Relaxed structures: LaSc2S4Br

Shear strain was applied to LaSc2S4Br between [001] and [100]. The strain is the decrease of the right angle between them, in hundredths of a radian. Indices refer to the conventional cell of the ordered crystal (P4/mmm). Only the atoms relaxed in the strained cells.

LaSc2S4Br (P4/mmm), relaxed in r2SCAN (our DFT code):
{"group": "P4/mmm", "cell": {"a": 4.821, "c": 10.159}, "sites": [["Br", "1a", 0, 0, 0], ["La", "1d", 0.5, 0.5, 0.5], ["S", "4i", 0, 0.5, 0.3263], ["Sc", "2g", 0, 0, 0.2564]]}

LaSc2S4Br (P4/mmm), relaxed in PBE (CP2K):
{"group": "P4/mmm", "cell": {"a": 4.821, "c": 10.23}, "sites": [["Br", "1a", 0, 0, 0], ["La", "1d", 0.5, 0.5, 0.5], ["S", "4i", 0, 0.5, 0.3271], ["Sc", "2g", 0, 0, 0.2558]]}

LaSc2S4Br (P4/mmm), +1.5% shear strain between [001] and [100], relaxed in PBEsol (our DFT code):
{"group": "P2/m", "cell": {"a": 4.772, "b": 4.771, "c": 10.037, "beta": 90.86}, "sites": [["Br", "1a", 0, 0, 0], ["La", "1h", 0.5, 0.5, 0.5], ["S", "2m", 0.497, 0, 0.3276], ["S", "2n", 0.0046, 0.5, 0.6724], ["Sc", "2m", 0.0044, 0, 0.7429]]}

LaSc2S4Br (P4/mmm), +1.5% shear strain between [001] and [100], relaxed in PBE (CP2K):
{"group": "P2/m", "cell": {"a": 4.821, "b": 4.821, "c": 10.232, "beta": 90.86}, "sites": [["Br", "1a", 0, 0, 0], ["La", "1h", 0.5, 0.5, 0.5], ["S", "2m", 0.4973, 0, 0.3271], ["S", "2n", 0.0045, 0.5, 0.6729], ["Sc", "2m", 0.0039, 0, 0.7442]]}

LaSc2S4Br (P4/mmm), +3% shear strain between [001] and [100], relaxed in PBEsol (our DFT code):
{"group": "P2/m", "cell": {"a": 4.772, "b": 4.771, "c": 10.037, "beta": 91.72}, "sites": [["Br", "1a", 0, 0, 0], ["La", "1h", 0.5, 0.5, 0.5], ["S", "2m", 0.4941, 0, 0.3276], ["S", "2n", 0.0092, 0.5, 0.6725], ["Sc", "2m", 0.0087, 0, 0.743]]}

LaSc2S4Br (P4/mmm), +3% shear strain between [001] and [100], relaxed in PBE (CP2K):
{"group": "P2/m", "cell": {"a": 4.821, "b": 4.821, "c": 10.233, "beta": 91.72}, "sites": [["Br", "1a", 0, 0, 0], ["La", "1h", 0.5, 0.5, 0.5], ["S", "2m", 0.4939, 0, 0.3271], ["S", "2n", 0.0093, 0.5, 0.673], ["Sc", "2m", 0.0088, 0, 0.7443]]}

LaSc2S4Br (P4/mmm), +4.5% shear strain between [001] and [100], relaxed in PBEsol (our DFT code):
{"group": "P2/m", "cell": {"a": 4.773, "b": 4.771, "c": 10.039, "beta": 92.58}, "sites": [["Br", "1a", 0, 0, 0], ["La", "1h", 0.5, 0.5, 0.5], ["S", "2m", 0.4913, 0, 0.3276], ["S", "2n", 0.0137, 0.5, 0.6726], ["Sc", "2m", 0.013, 0, 0.7431]]}

LaSc2S4Br (P4/mmm), +4.5% shear strain between [001] and [100], relaxed in r2SCAN (our DFT code):
{"group": "P2/m", "cell": {"a": 4.822, "b": 4.821, "c": 10.163, "beta": 92.58}, "sites": [["Br", "1a", 0, 0, 0], ["La", "1h", 0.5, 0.5, 0.5], ["S", "2m", 0.4915, 0, 0.3264], ["S", "2n", 0.0133, 0.5, 0.6739], ["Sc", "2m", 0.0127, 0, 0.7439]]}

LaSc2S4Br (P4/mmm), +4.5% shear strain between [001] and [100], relaxed in PBE (CP2K):
{"group": "P2/m", "cell": {"a": 4.822, "b": 4.821, "c": 10.234, "beta": 92.58}, "sites": [["Br", "1a", 0, 0, 0], ["La", "1h", 0.5, 0.5, 0.5], ["S", "2m", 0.4911, 0, 0.3271], ["S", "2n", 0.0138, 0.5, 0.6731], ["Sc", "2m", 0.0128, 0, 0.7445]]}
